Relaxed structures from a DFT study of the Si vacancy at the threading edge (a-type) dislocation in SiC (P63mc)

They can include metastable forms and reference structures, such as a clean host or a free molecule. Learned potentials proposed many of the starting structures, and made any amorphous part.

The defect in the dipole's cell (C240Si239), relaxed in r2SCAN:
479
Lattice="13.9724 -16.1839 0.0157 16.7774 16.1839 -0.0009 0 0 10.0766" pbc="T T T"
Si 3.006 -3.273 0.006
Si 8.9 -3.331 0.009
Si 11.849 -3.198 0.008
Si 24.564 -3.044 0.015
Si 9.943 -0.523 0.006
Si 16.017 -0.383 0.01
Si 26.509 -0.398 0.013
Si 23.335 -0.287 0.031
Si 4.052 2.109 0.01
Si 7.649 2.099 0.022
Si 21.186 5.19 0.01
Si 16.809 13.045 0.001
Si 13.742 13.081 -0.001
Si 4.804 -0.775 0.077
Si 7.109 -0.802 0.111
Si 19.159 -0.248 0.095
C 5.955 -3.476 1.85
C 21.313 -3.229 1.839
C 23.724 -0.171 1.832
C 14.852 -13.965 1.899
C 13.502 -11.272 1.897
C 16.63 -11.316 1.906
C 10.441 -11.235 1.889
C 8.996 -8.595 1.885
C 12.04 -8.599 1.892
C 15.116 -8.589 1.899
C 18.226 -8.579 1.904
C 21.33 -8.545 1.906
C 7.481 -6.011 1.877
C 10.5 -5.963 1.887
C 13.526 -5.903 1.895
C 16.611 -5.847 1.898
C 19.731 -5.772 1.907
C 22.898 -5.766 1.905
C 8.902 -3.364 1.885
C 3.02 -3.268 1.888
C 11.846 -3.224 1.896
C 14.877 -3.166 1.897
C 18.006 -3.061 1.902
C 24.6 -3.071 1.91
C 7.289 -0.757 1.938
C 4.675 -0.685 1.926
C 1.841 -0.494 1.875
C 10.026 -0.544 1.885
C 12.96 -0.456 1.89
C 15.964 -0.395 1.895
C 26.575 -0.404 1.898
C 29.606 -0.441 1.897
C 18.939 -0.115 1.902
C 4.112 2.095 1.896
C 7.508 2.058 1.903
C 10.775 2.215 1.893
C 13.876 2.299 1.883
C 28.53 2.258 1.891
C 16.845 2.406 1.865
C 25.534 2.353 1.881
C 22.586 2.47 1.871
C 19.725 2.587 1.854
C 5.82 4.813 1.891
C 8.977 4.886 1.899
C 12.102 4.975 1.89
C 15.154 5.04 1.882
C 24.193 5.024 1.881
C 18.152 5.111 1.876
C 21.181 5.132 1.882
C 22.722 7.646 1.879
C 10.469 7.671 1.891
C 13.56 7.701 1.887
C 16.609 7.718 1.883
C 19.649 7.689 1.88
C 21.198 10.213 1.875
C 18.175 10.328 1.884
C 12.052 10.39 1.888
C 15.136 10.378 1.886
C 16.816 13.03 1.888
C 13.761 13.064 1.89
Si 13.222 -14.858 2.526
Si 11.928 -12.155 2.525
Si 15.022 -12.184 2.523
Si 10.505 -9.482 2.525
Si 13.566 -9.491 2.525
Si 16.667 -9.5 2.525
Si 19.787 -9.513 2.523
Si 8.997 -6.86 2.524
Si 5.945 -6.822 2.523
Si 12.028 -6.834 2.525
Si 15.089 -6.785 2.524
Si 18.198 -6.735 2.524
Si 21.319 -6.685 2.525
Si 4.447 -4.253 2.516
Si 7.451 -4.296 2.516
Si 10.416 -4.212 2.522
Si 13.405 -4.118 2.523
Si 16.498 -4.033 2.522
Si 26.128 -4.004 2.533
Si 19.679 -3.903 2.531
Si 22.945 -3.921 2.538
Si 5.973 -1.777 2.511
Si 8.722 -1.619 2.521
Si 3.191 -1.507 2.533
Si 11.563 -1.438 2.519
Si 14.55 -1.375 2.512
Si 24.948 -1.304 2.546
Si 28.025 -1.344 2.532
Si 17.672 -1.247 2.5
Si 5.724 0.968 2.469
Si 9.286 1.179 2.504
Si 2.378 1.254 2.505
Si 12.437 1.32 2.511
Si 15.47 1.388 2.506
Si 26.945 1.369 2.526
Si 18.386 1.529 2.479
Si 23.993 1.514 2.529
Si 4.212 3.911 2.5
Si 7.422 3.894 2.499
Si 10.593 4.019 2.509
Si 13.68 4.09 2.512
Si 25.669 4.098 2.523
Si 16.694 4.161 2.509
Si 22.652 4.219 2.532
Si 19.675 4.289 2.526
Si 8.928 6.722 2.513
Si 12.034 6.778 2.515
Si 15.097 6.812 2.517
Si 18.126 6.842 2.52
Si 21.18 6.845 2.525
Si 24.23 6.761 2.524
Si 19.663 9.412 2.522
Si 10.477 9.493 2.514
Si 13.583 9.487 2.517
Si 16.637 9.471 2.52
Si 15.254 12.147 2.519
Si 18.266 12.077 2.522
Si 17.071 14.805 2.516
Si 21.102 1.733 2.636
C 5.955 -1.865 4.328
C 13.267 -14.864 4.426
C 11.946 -12.165 4.421
C 15.039 -12.187 4.423
C 10.509 -9.496 4.416
C 13.573 -9.499 4.421
C 16.674 -9.497 4.427
C 19.79 -9.521 4.433
C 9 -6.873 4.407
C 5.941 -6.833 4.403
C 12.026 -6.848 4.416
C 15.086 -6.793 4.424
C 18.207 -6.722 4.432
C 21.322 -6.684 4.434
C 4.441 -4.282 4.388
C 7.452 -4.328 4.392
C 10.412 -4.239 4.405
C 13.384 -4.134 4.418
C 16.482 -4.044 4.428
C 26.157 -4.011 4.435
C 22.968 -3.928 4.443
C 19.707 -3.842 4.438
C 8.749 -1.697 4.401
C 3.234 -1.529 4.407
C 11.521 -1.466 4.414
C 14.495 -1.403 4.41
C 28.071 -1.356 4.426
C 17.585 -1.306 4.398
C 24.997 -1.302 4.427
C 5.663 1.053 4.415
C 9.258 1.178 4.421
C 2.413 1.258 4.416
C 12.381 1.309 4.417
C 15.407 1.379 4.412
C 26.986 1.354 4.421
C 24.003 1.453 4.41
C 18.308 1.573 4.395
C 21.139 1.605 4.4
C 4.215 3.922 4.41
C 7.412 3.869 4.414
C 10.578 4.008 4.414
C 13.659 4.077 4.413
C 25.673 4.074 4.417
C 16.674 4.158 4.407
C 22.669 4.206 4.407
C 19.666 4.26 4.404
C 8.921 6.711 4.417
C 12.028 6.77 4.415
C 15.092 6.804 4.411
C 18.122 6.831 4.404
C 21.176 6.833 4.403
C 24.235 6.756 4.409
C 19.661 9.4 4.4
C 10.48 9.489 4.419
C 13.591 9.479 4.415
C 16.644 9.463 4.408
C 15.281 12.138 4.411
C 18.284 12.066 4.401
C 17.12 14.789 4.412
C 21.952 -1.207 4.557
Si 14.882 -13.971 5.047
Si 10.448 -11.254 5.047
Si 13.514 -11.28 5.044
Si 16.636 -11.317 5.04
Si 8.999 -8.603 5.045
Si 12.041 -8.612 5.045
Si 15.117 -8.595 5.043
Si 18.232 -8.577 5.044
Si 21.33 -8.55 5.045
Si 7.477 -6.031 5.043
Si 10.494 -5.98 5.044
Si 13.516 -5.915 5.043
Si 16.603 -5.854 5.044
Si 22.901 -5.76 5.047
Si 19.751 -5.744 5.043
Si 5.95 -3.522 5.047
Si 8.892 -3.42 5.049
Si 3.046 -3.283 5.035
Si 11.817 -3.241 5.042
Si 14.846 -3.178 5.042
Si 17.985 -3.07 5.049
Si 21.391 -2.947 5.037
Si 4.789 -0.703 5.002
Si 12.891 -0.468 5.046
Si 15.863 -0.381 5.045
Si 26.616 -0.415 5.048
Si 23.548 -0.293 5.01
Si 7.497 2.016 5.038
Si 4.111 2.11 5.021
Si 10.747 2.209 5.037
Si 28.56 2.245 5.048
Si 13.834 2.287 5.041
Si 22.6 2.45 5.037
Si 19.739 2.521 5.041
Si 5.819 4.804 5.029
Si 8.967 4.866 5.026
Si 12.089 4.965 5.033
Si 15.141 5.032 5.037
Si 24.201 5.02 5.046
Si 18.15 5.095 5.042
Si 21.178 5.109 5.037
Si 22.717 7.633 5.042
Si 10.467 7.664 5.032
Si 13.561 7.694 5.036
Si 16.611 7.71 5.038
Si 19.648 7.679 5.04
Si 21.195 10.198 5.041
Si 18.185 10.321 5.037
Si 12.065 10.384 5.037
Si 15.15 10.371 5.037
Si 16.85 13.022 5.037
Si 13.8 13.059 5.035
Si 24.645 -3.069 5.053
Si 7.263 -1.019 5.097
Si 9.956 -0.561 5.063
Si 1.916 -0.504 5.057
Si 29.663 -0.451 5.054
Si 18.669 -0.063 5.097
Si 25.54 2.307 5.051
Si 16.794 2.409 5.05
C 14.87 -13.966 6.941
C 13.507 -11.268 6.934
C 16.629 -11.308 6.935
C 10.443 -11.241 6.932
C 9.005 -8.578 6.925
C 12.04 -8.593 6.931
C 15.116 -8.585 6.936
C 18.232 -8.578 6.942
C 21.332 -8.548 6.943
C 7.483 -5.999 6.917
C 10.493 -5.946 6.925
C 13.519 -5.896 6.933
C 16.61 -5.848 6.941
C 19.745 -5.745 6.941
C 22.878 -5.734 6.947
C 5.951 -3.499 6.908
C 3.038 -3.28 6.905
C 8.867 -3.35 6.914
C 11.812 -3.218 6.926
C 14.857 -3.163 6.933
C 17.997 -3.069 6.944
C 5.13 -0.784 6.875
C 6.769 -0.808 6.889
C 2.038 -0.508 6.939
C 9.801 -0.548 6.94
C 12.864 -0.464 6.931
C 15.901 -0.407 6.925
C 26.61 -0.413 6.937
C 29.684 -0.448 6.942
C 18.937 -0.304 6.888
C 23.564 -0.324 6.908
C 4.11 2.114 6.925
C 7.584 2.09 6.935
C 10.792 2.231 6.933
C 13.871 2.297 6.931
C 25.527 2.313 6.934
C 28.548 2.252 6.936
C 16.859 2.373 6.93
C 22.63 2.545 6.9
C 19.742 2.576 6.903
C 5.83 4.797 6.93
C 8.993 4.902 6.922
C 12.107 4.987 6.925
C 15.161 5.037 6.924
C 18.158 5.118 6.919
C 24.207 5.056 6.924
C 21.181 5.171 6.905
C 10.468 7.685 6.928
C 13.564 7.708 6.926
C 16.612 7.727 6.921
C 19.646 7.709 6.915
C 22.723 7.669 6.917
C 21.194 10.222 6.914
C 18.18 10.337 6.917
C 12.051 10.401 6.931
C 15.143 10.387 6.925
C 16.846 13.034 6.92
C 13.777 13.07 6.925
C 24.595 -3.058 6.95
C 21.301 -2.868 6.952
Si 4.577 -2.493 7.546
Si 22.33 0.845 7.544
Si 16.524 -13.11 7.568
Si 13.362 -13.046 7.567
Si 11.993 -10.365 7.565
Si 15.084 -10.388 7.564
Si 18.228 -10.432 7.565
Si 8.965 -10.313 7.567
Si 7.488 -7.713 7.564
Si 10.521 -7.702 7.565
Si 13.567 -7.687 7.564
Si 16.66 -7.67 7.564
Si 19.773 -7.614 7.564
Si 22.874 -7.587 7.568
Si 5.955 -5.183 7.564
Si 8.96 -5.095 7.568
Si 11.965 -5.003 7.563
Si 15.021 -4.963 7.563
Si 18.129 -4.887 7.564
Si 24.485 -4.859 7.569
Si 21.305 -4.779 7.561
Si 7.339 -2.545 7.569
Si 10.243 -2.329 7.564
Si 13.252 -2.254 7.561
Si 16.325 -2.197 7.563
Si 26.254 -2.185 7.57
Si 19.506 -2.068 7.559
Si 23.07 -2.068 7.567
Si 3.757 0.341 7.566
Si 8.085 0.338 7.586
Si 0.564 0.448 7.56
Si 11.228 0.454 7.568
Si 14.284 0.518 7.568
Si 25.17 0.548 7.564
Si 28.216 0.485 7.571
Si 17.273 0.614 7.578
Si 20.115 0.895 7.556
Si 5.84 2.927 7.568
Si 9.123 3.094 7.556
Si 12.275 3.196 7.559
Si 27.081 3.18 7.567
Si 15.313 3.264 7.565
Si 24.13 3.325 7.564
Si 18.253 3.389 7.562
Si 21.196 3.477 7.554
Si 7.387 5.774 7.551
Si 10.519 5.864 7.553
Si 13.611 5.922 7.556
Si 16.64 5.976 7.559
Si 19.659 5.993 7.561
Si 22.715 5.956 7.564
Si 21.187 8.51 7.561
Si 12.018 8.601 7.555
Si 15.096 8.616 7.557
Si 18.141 8.594 7.558
Si 19.726 11.159 7.557
Si 13.631 11.29 7.555
Si 16.702 11.265 7.556
Si 18.422 13.903 7.555
Si 15.38 13.963 7.554
C 8.954 -10.308 9.449
C 7.491 -7.697 9.444
C 5.959 -5.152 9.435
C 8.977 -5.077 9.45
C 4.52 -2.479 9.429
C 7.397 -2.503 9.436
C 3.568 0.369 9.434
C 8.282 0.377 9.442
C 11.339 0.477 9.449
C 17.436 0.614 9.442
C 20.404 0.89 9.437
C 22.035 0.857 9.44
C 15.358 3.279 9.444
C 24.096 3.326 9.439
C 18.293 3.391 9.428
C 21.201 3.527 9.421
C 16.653 5.981 9.444
C 19.663 6.012 9.44
C 22.719 5.975 9.441
C 21.193 8.523 9.442
C 15.094 8.623 9.449
C 18.137 8.602 9.445
C 19.712 11.166 9.446
C 16.685 11.275 9.45
C 18.372 13.914 9.447
C 14.439 -15.723 9.459
C 16.495 -13.101 9.471
C 13.326 -13.035 9.462
C 11.981 -10.355 9.457
C 15.074 -10.38 9.465
C 18.228 -10.434 9.471
C 10.522 -7.693 9.453
C 13.569 -7.676 9.46
C 16.664 -7.663 9.466
C 19.771 -7.608 9.469
C 22.875 -7.583 9.471
C 11.981 -4.986 9.457
C 15.039 -4.949 9.461
C 18.143 -4.874 9.466
C 24.47 -4.852 9.47
C 21.304 -4.788 9.462
C 10.294 -2.304 9.453
C 13.304 -2.236 9.458
C 16.379 -2.18 9.463
C 26.204 -2.179 9.471
C 19.564 -2.051 9.483
C 23.01 -2.076 9.486
C 14.383 0.534 9.455
C 28.134 0.495 9.461
C 25.049 0.564 9.455
C 5.844 2.886 9.465
C 9.157 3.11 9.464
C 12.316 3.212 9.455
C 27.046 3.194 9.451
C 7.389 5.776 9.458
C 10.53 5.874 9.457
C 13.625 5.933 9.45
C 12.016 8.609 9.453
C 13.613 11.298 9.452
C 15.331 13.971 9.45
Si 14.82 -13.96 10.086
Si 13.487 -11.261 10.084
Si 16.613 -11.304 10.086
Si 10.425 -11.231 10.083
Si 8.997 -8.571 10.083
Si 12.036 -8.585 10.082
Si 15.112 -8.578 10.082
Si 18.23 -8.576 10.082
Si 21.331 -8.543 10.084
Si 7.483 -5.977 10.082
Si 10.501 -5.938 10.082
Si 13.53 -5.883 10.081
Si 16.62 -5.836 10.08
Si 19.744 -5.752 10.083
Si 22.878 -5.737 10.083
Si 5.951 -3.436 10.065
Si 14.894 -3.144 10.081
Si 18.032 -3.048 10.083
Si 21.295 -2.906 10.076
Si 1.907 -0.497 10.069
Si 12.956 -0.445 10.082
Si 29.601 -0.438 10.088
Si 10.848 2.243 10.078
Si 13.93 2.311 10.075
Si 25.476 2.327 10.079
Si 28.498 2.261 10.083
Si 16.926 2.382 10.067
Si 22.566 2.53 10.074
Si 19.815 2.568 10.068
Si 5.83 4.795 10.069
Si 9.009 4.914 10.076
Si 12.128 4.998 10.074
Si 15.182 5.048 10.074
Si 18.182 5.12 10.076
Si 24.187 5.053 10.081
Si 10.474 7.691 10.072
Si 13.568 7.717 10.074
Si 16.616 7.731 10.077
Si 19.65 7.722 10.081
Si 22.726 7.681 10.081
Si 21.199 10.243 10.079
Si 18.17 10.342 10.078
Si 12.041 10.411 10.071
Si 15.132 10.395 10.075

The defect in the dipole's cell (C240Si239), relaxed in r2SCAN:
479
Lattice="13.9724 -16.1839 0.0157 16.7774 16.1839 -0.0009 0 0 10.0766" pbc="T T T"
Si 3.014 -3.265 0.008
Si 8.908 -3.337 0.008
Si 11.857 -3.204 0.008
Si 24.572 -3.053 0.013
Si 9.951 -0.53 0.008
Si 12.964 -0.45 0.006
Si 16.024 -0.386 0.008
Si 26.494 -0.403 0.014
Si 23.332 -0.293 0.02
Si 4.046 2.114 0.01
Si 7.645 2.096 0.023
Si 10.845 2.235 0.004
Si 9.005 4.91 0.001
Si 21.181 5.195 0.007
Si 12.043 10.405 0.002
Si 18.174 10.352 0.003
Si 13.744 13.085 -0.001
Si 16.817 13.056 0.002
Si 4.815 -0.768 0.077
Si 7.122 -0.806 0.112
Si 19.166 -0.249 0.071
C 19.708 2.605 1.842
C 14.839 -13.962 1.9
C 10.423 -11.253 1.89
C 13.492 -11.274 1.898
C 16.625 -11.308 1.908
C 8.997 -8.596 1.883
C 12.037 -8.608 1.893
C 15.117 -8.587 1.9
C 18.233 -8.563 1.907
C 21.33 -8.543 1.91
C 7.485 -6.012 1.876
C 10.507 -5.969 1.887
C 13.533 -5.907 1.895
C 16.623 -5.842 1.899
C 22.901 -5.762 1.908
C 19.764 -5.726 1.912
C 5.963 -3.469 1.851
C 8.915 -3.375 1.883
C 3.029 -3.258 1.889
C 11.858 -3.23 1.896
C 14.892 -3.167 1.897
C 18.028 -3.051 1.903
C 24.614 -3.081 1.91
C 21.387 -2.948 1.895
C 7.316 -0.771 1.933
C 4.687 -0.673 1.928
C 10.041 -0.553 1.886
C 1.84 -0.487 1.877
C 12.974 -0.461 1.89
C 15.983 -0.393 1.895
C 26.525 -0.413 1.903
C 29.59 -0.441 1.9
C 23.421 -0.313 1.903
C 18.966 -0.124 1.891
C 4.097 2.106 1.897
C 7.494 2.054 1.904
C 10.769 2.205 1.894
C 13.876 2.294 1.883
C 25.48 2.302 1.884
C 28.507 2.252 1.894
C 16.847 2.402 1.864
C 22.585 2.485 1.856
C 5.815 4.817 1.894
C 8.972 4.882 1.901
C 12.096 4.965 1.89
C 15.151 5.036 1.88
C 24.191 5.027 1.876
C 18.143 5.119 1.868
C 21.176 5.138 1.879
C 22.723 7.649 1.877
C 10.464 7.667 1.892
C 13.552 7.693 1.89
C 16.61 7.723 1.88
C 19.651 7.698 1.875
C 21.203 10.219 1.875
C 18.181 10.338 1.882
C 12.055 10.385 1.893
C 15.138 10.391 1.889
C 16.823 13.04 1.887
C 13.763 13.067 1.889
Si 13.205 -14.857 2.529
Si 11.916 -12.161 2.526
Si 15.014 -12.18 2.525
Si 10.498 -9.494 2.525
Si 13.565 -9.494 2.526
Si 16.67 -9.49 2.527
Si 19.787 -9.508 2.527
Si 9.002 -6.862 2.523
Si 5.948 -6.82 2.522
Si 12.033 -6.841 2.525
Si 15.098 -6.784 2.525
Si 18.217 -6.71 2.528
Si 21.328 -6.681 2.533
Si 7.458 -4.297 2.515
Si 4.454 -4.246 2.516
Si 10.428 -4.22 2.522
Si 13.417 -4.122 2.523
Si 16.517 -4.031 2.524
Si 26.141 -4.008 2.538
Si 19.727 -3.847 2.541
Si 5.988 -1.767 2.512
Si 8.739 -1.634 2.52
Si 3.198 -1.496 2.535
Si 11.577 -1.445 2.52
Si 14.564 -1.378 2.513
Si 17.682 -1.25 2.501
Si 24.903 -1.305 2.545
Si 28 -1.343 2.535
Si 5.69 0.993 2.475
Si 9.276 1.163 2.505
Si 2.365 1.262 2.507
Si 12.436 1.313 2.512
Si 15.471 1.388 2.507
Si 23.919 1.445 2.535
Si 26.917 1.357 2.529
Si 18.392 1.535 2.48
Si 4.204 3.92 2.502
Si 7.414 3.893 2.501
Si 10.587 4.01 2.51
Si 13.677 4.086 2.512
Si 25.643 4.07 2.523
Si 16.693 4.164 2.507
Si 22.654 4.23 2.529
Si 19.664 4.306 2.524
Si 8.925 6.719 2.517
Si 12.026 6.768 2.514
Si 15.096 6.811 2.507
Si 18.127 6.85 2.512
Si 24.231 6.762 2.522
Si 21.18 6.851 2.522
Si 19.667 9.42 2.52
Si 10.482 9.487 2.521
Si 13.589 9.483 2.514
Si 16.64 9.48 2.51
Si 18.272 12.087 2.522
Si 15.261 12.16 2.518
Si 17.066 14.813 2.518
Si 22.971 -3.941 2.55
Si 21.098 1.823 2.648
Si 21.885 -1.259 2.66
C 5.964 -1.857 4.328
C 13.256 -14.862 4.427
C 11.939 -12.169 4.422
C 15.033 -12.184 4.425
C 10.506 -9.503 4.416
C 13.574 -9.5 4.422
C 16.676 -9.492 4.429
C 19.79 -9.522 4.435
C 9.005 -6.873 4.406
C 12.032 -6.853 4.416
C 5.945 -6.829 4.402
C 15.095 -6.792 4.425
C 18.219 -6.716 4.435
C 21.33 -6.694 4.44
C 4.447 -4.274 4.388
C 7.458 -4.328 4.391
C 10.424 -4.245 4.405
C 13.396 -4.137 4.419
C 16.499 -4.041 4.43
C 26.167 -4.02 4.438
C 19.737 -3.834 4.445
C 8.764 -1.71 4.4
C 3.241 -1.518 4.409
C 11.533 -1.472 4.414
C 14.508 -1.405 4.411
C 28.062 -1.357 4.428
C 17.607 -1.303 4.396
C 21.972 -1.286 4.406
C 24.981 -1.309 4.43
C 5.645 1.066 4.417
C 9.253 1.167 4.422
C 2.405 1.266 4.417
C 12.381 1.303 4.418
C 26.971 1.347 4.422
C 15.409 1.377 4.411
C 23.97 1.421 4.413
C 18.309 1.575 4.393
C 21.122 1.681 4.386
C 4.209 3.928 4.412
C 7.406 3.865 4.415
C 10.573 3.998 4.415
C 13.658 4.071 4.413
C 25.66 4.059 4.417
C 16.671 4.16 4.406
C 22.67 4.22 4.405
C 19.649 4.288 4.401
C 8.92 6.703 4.42
C 12.023 6.752 4.409
C 15.093 6.799 4.399
C 18.121 6.843 4.391
C 21.175 6.842 4.4
C 24.237 6.761 4.407
C 19.664 9.409 4.398
C 10.493 9.467 4.425
C 13.601 9.473 4.415
C 16.651 9.473 4.394
C 15.289 12.148 4.406
C 18.291 12.076 4.401
C 17.121 14.798 4.413
C 22.987 -3.981 4.458
Si 14.872 -13.968 5.048
Si 10.437 -11.263 5.046
Si 13.507 -11.282 5.045
Si 16.632 -11.312 5.041
Si 9 -8.603 5.044
Si 12.04 -8.617 5.044
Si 15.118 -8.594 5.044
Si 18.235 -8.573 5.046
Si 21.33 -8.555 5.049
Si 7.481 -6.031 5.042
Si 10.501 -5.984 5.044
Si 13.523 -5.918 5.044
Si 16.614 -5.852 5.046
Si 19.767 -5.737 5.046
Si 5.958 -3.517 5.046
Si 8.903 -3.43 5.049
Si 3.053 -3.273 5.036
Si 11.828 -3.247 5.042
Si 14.858 -3.181 5.043
Si 18.01 -3.07 5.049
Si 4.799 -0.692 5.003
Si 12.9 -0.473 5.047
Si 15.872 -0.38 5.046
Si 26.598 -0.425 5.048
Si 23.49 -0.345 5.027
Si 7.486 2.012 5.039
Si 4.1 2.118 5.024
Si 10.742 2.2 5.038
Si 28.546 2.241 5.049
Si 13.833 2.283 5.041
Si 25.514 2.286 5.048
Si 16.793 2.411 5.049
Si 22.593 2.462 5.031
Si 19.727 2.554 5.036
Si 5.815 4.804 5.031
Si 8.964 4.859 5.028
Si 12.086 4.953 5.035
Si 15.137 5.031 5.035
Si 24.199 5.024 5.044
Si 18.138 5.115 5.041
Si 21.173 5.118 5.032
Si 22.718 7.637 5.04
Si 10.471 7.65 5.037
Si 13.569 7.687 5.022
Si 16.599 7.724 5.015
Si 19.645 7.688 5.038
Si 21.2 10.204 5.04
Si 18.189 10.33 5.035
Si 12.074 10.373 5.04
Si 15.159 10.363 5.028
Si 16.857 13.031 5.039
Si 13.804 13.055 5.038
Si 22.917 -5.785 5.056
Si 24.647 -3.086 5.052
Si 21.443 -2.939 5.065
Si 7.283 -1.034 5.101
Si 9.965 -0.569 5.063
Si 1.918 -0.496 5.058
Si 29.657 -0.45 5.055
Si 18.678 -0.056 5.105
C 14.862 -13.963 6.942
C 13.501 -11.27 6.935
C 16.625 -11.305 6.937
C 10.435 -11.248 6.931
C 9.005 -8.579 6.924
C 12.039 -8.598 6.931
C 15.116 -8.586 6.937
C 18.233 -8.576 6.945
C 21.329 -8.552 6.948
C 7.488 -5.999 6.916
C 10.498 -5.95 6.925
C 13.525 -5.899 6.934
C 16.618 -5.847 6.942
C 19.756 -5.744 6.947
C 5.959 -3.496 6.907
C 8.876 -3.355 6.914
C 3.05 -3.269 6.906
C 11.82 -3.223 6.926
C 14.867 -3.166 6.933
C 18.011 -3.069 6.943
C 5.14 -0.779 6.876
C 6.778 -0.808 6.888
C 9.808 -0.556 6.94
C 2.044 -0.497 6.94
C 12.871 -0.471 6.932
C 15.909 -0.41 6.925
C 26.601 -0.421 6.939
C 29.68 -0.445 6.943
C 18.944 -0.304 6.89
C 23.552 -0.339 6.914
C 4.105 2.119 6.927
C 7.58 2.087 6.937
C 10.787 2.218 6.934
C 28.537 2.249 6.938
C 13.87 2.287 6.931
C 25.514 2.299 6.934
C 16.858 2.37 6.928
C 22.625 2.55 6.895
C 19.734 2.587 6.899
C 5.827 4.797 6.933
C 8.989 4.895 6.924
C 12.097 4.961 6.928
C 15.154 5.024 6.923
C 18.147 5.126 6.917
C 24.204 5.056 6.922
C 21.174 5.179 6.901
C 13.407 7.588 6.866
C 10.459 7.675 6.932
C 16.728 7.669 6.85
C 19.645 7.72 6.913
C 22.723 7.672 6.915
C 21.202 10.229 6.913
C 12.056 10.391 6.935
C 18.193 10.355 6.915
C 15.175 10.566 6.869
C 13.784 13.067 6.927
C 16.866 13.059 6.922
C 22.884 -5.747 6.957
C 24.601 -3.069 6.951
C 21.319 -2.884 6.966
Si 4.588 -2.486 7.547
Si 22.329 0.847 7.534
Si 20.116 0.906 7.545
Si 21.191 3.484 7.548
Si 16.517 -13.107 7.57
Si 13.352 -13.047 7.569
Si 11.986 -10.37 7.566
Si 15.079 -10.389 7.566
Si 18.225 -10.43 7.567
Si 8.961 -10.314 7.565
Si 7.489 -7.713 7.563
Si 10.522 -7.705 7.565
Si 13.567 -7.691 7.564
Si 16.662 -7.67 7.566
Si 19.775 -7.612 7.567
Si 22.871 -7.593 7.575
Si 5.962 -5.179 7.564
Si 8.966 -5.099 7.567
Si 11.971 -5.007 7.563
Si 15.027 -4.966 7.563
Si 18.14 -4.887 7.565
Si 24.489 -4.869 7.572
Si 21.317 -4.78 7.573
Si 7.349 -2.548 7.569
Si 10.251 -2.335 7.564
Si 13.261 -2.26 7.561
Si 16.336 -2.2 7.562
Si 26.253 -2.194 7.571
Si 19.526 -2.074 7.556
Si 23.076 -2.082 7.57
Si 3.761 0.347 7.567
Si 8.092 0.336 7.586
Si 11.232 0.445 7.569
Si 0.562 0.451 7.561
Si 14.289 0.512 7.568
Si 25.153 0.532 7.568
Si 28.207 0.48 7.572
Si 17.28 0.613 7.577
Si 5.835 2.928 7.569
Si 9.119 3.088 7.558
Si 12.269 3.178 7.561
Si 27.067 3.171 7.568
Si 15.311 3.256 7.565
Si 24.124 3.324 7.56
Si 18.246 3.395 7.56
Si 7.385 5.772 7.554
Si 10.516 5.855 7.555
Si 13.611 5.893 7.567
Si 16.612 5.98 7.565
Si 19.65 6.004 7.557
Si 22.711 5.959 7.561
Si 21.19 8.517 7.559
Si 12.017 8.602 7.567
Si 18.131 8.623 7.562
Si 19.738 11.17 7.557
Si 13.627 11.267 7.573
Si 16.73 11.288 7.564
Si 18.437 13.919 7.557
Si 15.386 13.965 7.556
C 8.949 -10.308 9.447
C 7.492 -7.697 9.442
C 5.965 -5.149 9.435
C 8.983 -5.081 9.449
C 4.529 -2.473 9.43
C 7.407 -2.506 9.434
C 3.572 0.373 9.436
C 8.292 0.375 9.442
C 11.346 0.469 9.45
C 17.443 0.613 9.443
C 20.404 0.896 9.43
C 22.036 0.858 9.427
C 15.356 3.275 9.444
C 24.091 3.327 9.433
C 18.287 3.396 9.423
C 21.195 3.533 9.415
C 16.645 5.981 9.441
C 19.657 6.018 9.436
C 22.715 5.977 9.438
C 21.195 8.528 9.44
C 18.139 8.613 9.442
C 19.718 11.173 9.446
C 18.38 13.923 9.448
C 14.435 -15.722 9.461
C 16.488 -13.098 9.473
C 13.314 -13.037 9.463
C 11.973 -10.361 9.458
C 15.068 -10.381 9.467
C 18.225 -10.431 9.474
C 10.523 -7.696 9.452
C 13.568 -7.68 9.461
C 16.665 -7.662 9.468
C 19.774 -7.602 9.475
C 22.872 -7.587 9.476
C 11.987 -4.99 9.457
C 15.045 -4.951 9.462
C 18.152 -4.872 9.468
C 24.474 -4.86 9.474
C 21.315 -4.779 9.478
C 10.303 -2.31 9.453
C 13.313 -2.242 9.458
C 16.389 -2.182 9.463
C 26.204 -2.183 9.47
C 19.58 -2.053 9.48
C 23.023 -2.086 9.476
C 14.39 0.529 9.455
C 25.023 0.549 9.465
C 28.122 0.49 9.464
C 5.84 2.887 9.467
C 9.154 3.106 9.466
C 12.314 3.201 9.456
C 27.029 3.184 9.454
C 7.386 5.774 9.461
C 10.527 5.868 9.459
C 13.619 5.92 9.453
C 12.006 8.606 9.457
C 13.608 11.303 9.457
C 16.695 11.288 9.452
C 15.334 13.973 9.451
C 15.081 8.633 9.633
Si 14.811 -13.959 10.087
Si 13.479 -11.264 10.085
Si 16.608 -11.301 10.087
Si 10.414 -11.239 10.083
Si 8.996 -8.573 10.082
Si 12.034 -8.591 10.083
Si 15.111 -8.579 10.084
Si 18.232 -8.571 10.085
Si 21.33 -8.543 10.089
Si 7.487 -5.977 10.082
Si 10.506 -5.942 10.082
Si 13.535 -5.887 10.082
Si 16.627 -5.836 10.081
Si 19.756 -5.742 10.088
Si 22.883 -5.741 10.087
Si 5.959 -3.433 10.065
Si 14.903 -3.148 10.081
Si 18.045 -3.047 10.08
Si 21.322 -2.912 10.074
Si 1.908 -0.49 10.07
Si 29.594 -0.437 10.09
Si 13.93 2.306 10.075
Si 25.455 2.313 10.081
Si 28.484 2.256 10.085
Si 16.925 2.383 10.065
Si 22.56 2.534 10.063
Si 19.81 2.574 10.059
Si 5.827 4.796 10.071
Si 12.122 4.988 10.075
Si 15.178 5.045 10.076
Si 18.177 5.125 10.07
Si 24.183 5.053 10.077
Si 10.468 7.685 10.073
Si 13.548 7.705 10.063
Si 16.627 7.73 10.062
Si 19.651 7.73 10.075
Si 22.727 7.683 10.079
Si 21.204 10.248 10.079
Si 15.135 10.419 10.065
